Relaxed surfaces of Li2MgTlBiSe4 (R3m)

Miller indices refer to the conventional cell with roughly a = 4.2 Å, c = 43.1 Å. A slab's termination, or an adsorbate's site, needn't be the most stable one. Unless it was free, the lattice is the bulk crystal's, which may come from another functional.

A (0001) slab (2 Bi, 4 Li, 2 Mg, 8 Se and 2 Tl atoms), relaxed in r2SCAN with the first 8 atoms held:
18
Lattice="4.2279 0 0 0 7.323 0 0 0 28.9727" pbc="T T F"
Se 0 0 12.621
Se 2.114 3.662 12.621
Li 0 2.441 14.512
Li 2.114 6.103 14.512
Se 2.114 1.221 15.782
Se 0 4.882 15.782
Li 0 0 16.388
Li 2.114 3.662 16.388
Tl 0 0.04 7.465
Se 0 2.45 9.274
Se 2.114 6.111 9.263
Bi 2.114 1.249 10.873
Bi 0 4.915 11.037
Mg 2.114 1.172 18.279
Mg 0 4.928 18.334
Se 0 0.033 19.252
Se 2.114 3.621 19.264
Tl 0 2.362 21.195

A (11-20) slab (5 Bi, 10 Li, 5 Mg, 20 Se and 5 Tl atoms), relaxed in r2SCAN with the first 9 atoms held:
45
Lattice="7.323 0 0 2.441 14.5127 0 0 0 22.9159" pbc="T T F"
Se 0 0.002 11.458
Tl 2.441 2.558 11.458
Se 4.882 4.595 11.458
Bi 7.323 6.333 11.458
Se 2.441 7.948 11.458
Li 4.882 9.84 11.458
Se 7.323 11.11 11.458
Li 2.441 11.715 11.458
Mg 7.323 13.681 11.458
Tl 2.585 2.662 7.092
Se 2.462 14.431 7.092
Li 2.368 11.805 7.163
Se 4.828 4.557 7.279
Se 7.246 11.183 7.26
Bi 7.47 6.423 7.421
Se 2.354 7.981 7.375
Mg 7.506 13.626 7.571
Li 5.172 9.858 7.738
Tl 6.076 2.513 9.185
Bi 3.697 6.261 9.224
Li 8.669 9.761 9.191
Se 1.177 4.657 9.266
Se 6.139 7.937 9.269
Se 3.676 11.147 9.311
Mg 3.564 13.745 9.257
Se 3.581 0.142 9.372
Li 6.097 11.79 9.404
Se 3.581 0.142 13.544
Li 6.097 11.79 13.512
Se 1.177 4.657 13.65
Se 6.139 7.937 13.647
Se 3.676 11.147 13.604
Tl 6.076 2.513 13.731
Bi 3.697 6.261 13.692
Li 8.669 9.761 13.725
Mg 3.564 13.745 13.659
Li 5.172 9.858 15.178
Mg 7.506 13.626 15.345
Bi 7.47 6.423 15.495
Se 2.354 7.981 15.541
Se 4.828 4.557 15.636
Se 7.246 11.183 15.656
Tl 2.585 2.662 15.824
Li 2.368 11.805 15.753
Se 2.462 14.431 15.824

A (0001) slab (1 Bi, 2 Li, 1 Mg, 4 Se and 1 Tl atoms), relaxed in r2SCAN with the first 4 atoms held:
9
Lattice="4.2279 0 0 -2.114 3.6615 0 0 0 26.4169" pbc="T T F"
Bi 2.114 1.221 11.005
Se 0 0 12.621
Li 0 2.441 14.512
Se 2.114 1.221 15.782
Tl 0 0 7.337
Se 0 2.441 9.128
Li 0 0 16.545
Mg 2.114 1.221 18.535
Se 0 0 19.107

A (1 0 -1 10) slab (4 Bi, 8 Li, 4 Mg, 16 Se and 4 Tl atoms), relaxed in r2SCAN with the first 13 atoms held:
36
Lattice="4.2279 0 0 0 18.9626 0 0 0 25.3556" pbc="T T F"
Li 0 9.102 11.57
Se 2.114 10.859 11.687
Se 2.114 6.869 11.854
Bi 0 4.847 11.959
Se 2.114 2.731 12.144
Li 0 12.108 12.231
Tl 0 0.386 12.521
Mg 0 15.184 12.835
Se 2.114 16.607 13.232
Li 2.114 11.459 14.372
Se 0 13.216 14.489
Se 0 9.225 14.656
Bi 2.114 7.203 14.762
Mg 0 10.528 7.646
Se 2.114 11.828 7.594
Se 0 8.386 8.903
Se 0 4.468 9.146
Li 2.114 6.727 9.139
Se 0 0.343 9.42
Bi 2.114 2.365 9.408
Li 2.114 9.625 9.509
Tl 2.114 16.922 9.802
Mg 2.114 12.827 9.973
Se 0 14.239 10.439
Se 0 5.078 14.95
Li 2.114 14.502 15.009
Tl 2.114 2.565 15.592
Mg 2.114 17.66 15.602
Se 0 0.097 16.095
Li 0 14.002 16.984
Se 2.114 11.521 17.199
Se 2.114 15.664 17.267
Bi 0 9.7 17.357
Se 2.114 7.395 17.668
Li 0 16.973 17.681
Tl 0 5.34 18.031

A (10-17) slab (4 Bi, 8 Li, 4 Mg, 16 Se and 4 Tl atoms), relaxed in r2SCAN with the first 16 atoms held:
36
Lattice="4.2279 0 0 -2.114 16.8407 0 0 0 25.9748" pbc="T T F"
Tl 0 0.966 10.769
Se 2.114 3.341 10.787
Bi 0 5.457 10.958
Se 0 14.985 11.014
Se 2.114 7.469 11.19
Li 0 9.718 11.282
Se 2.114 11.432 11.689
Li 0 12.573 12.434
Mg 0 15.504 13.541
Tl 2.114 2.823 13.925
Se 0 5.198 13.943
Bi 2.114 7.315 14.113
Se 0 0.002 14.169
Se 0 9.326 14.345
Li 2.114 11.576 14.437
Se 0 13.289 14.845
Se -0.002 1.473 7.671
Mg -0.007 11.798 7.737
Tl 0.02 16.08 7.661
Se 2.106 13.155 7.801
Bi 2.121 3.516 8.024
Se 0 5.577 8.052
Li 2.127 7.657 8.504
Se 0 9.456 8.505
Li 2.112 10.37 9.444
Mg 2.114 13.641 10.37
Li 2.114 14.498 15.589
Mg -0.006 0.682 16.639
Se 2.114 7.058 16.919
Bi 0.005 9.322 17.095
Se 2.107 2.006 17.157
Tl 0.018 4.75 17.231
Se 2.116 11.173 17.208
Li -0.001 13.658 17.477
Se 2.11 15.292 17.994
Li -0.004 16.548 18.524

A (0001) slab (3 Bi, 6 Li, 3 Mg, 12 Se and 3 Tl atoms), relaxed in r2SCAN with the first 12 atoms held:
27
Lattice="7.323 0 0 3.6615 6.3419 0 0 0 28.9727" pbc="T T F"
Se 0 0 12.621
Se 3.662 2.114 12.621
Se 7.323 4.228 12.621
Li 2.441 0 14.512
Li 6.103 2.114 14.512
Li 2.441 4.228 14.512
Se 4.882 0 15.782
Se 1.221 2.114 15.782
Se 4.882 4.228 15.782
Li 0 0 16.388
Li 3.662 2.114 16.388
Li 7.323 4.228 16.388
Tl 0 0 7.466
Tl 3.661 2.114 7.466
Se 2.43 0.019 9.26
Se 6.092 2.095 9.261
Se 2.463 4.228 9.26
Bi 4.886 0.007 11.009
Bi 1.224 2.106 11.009
Bi 4.874 4.227 11.009
Mg 1.25 2.114 18.358
Mg 4.867 4.253 18.358
Mg 8.53 6.318 18.359
Se 7.304 0.033 19.175
Se 3.7 2.114 19.175
Se 7.304 4.195 19.174
Tl 6.104 2.116 21.167
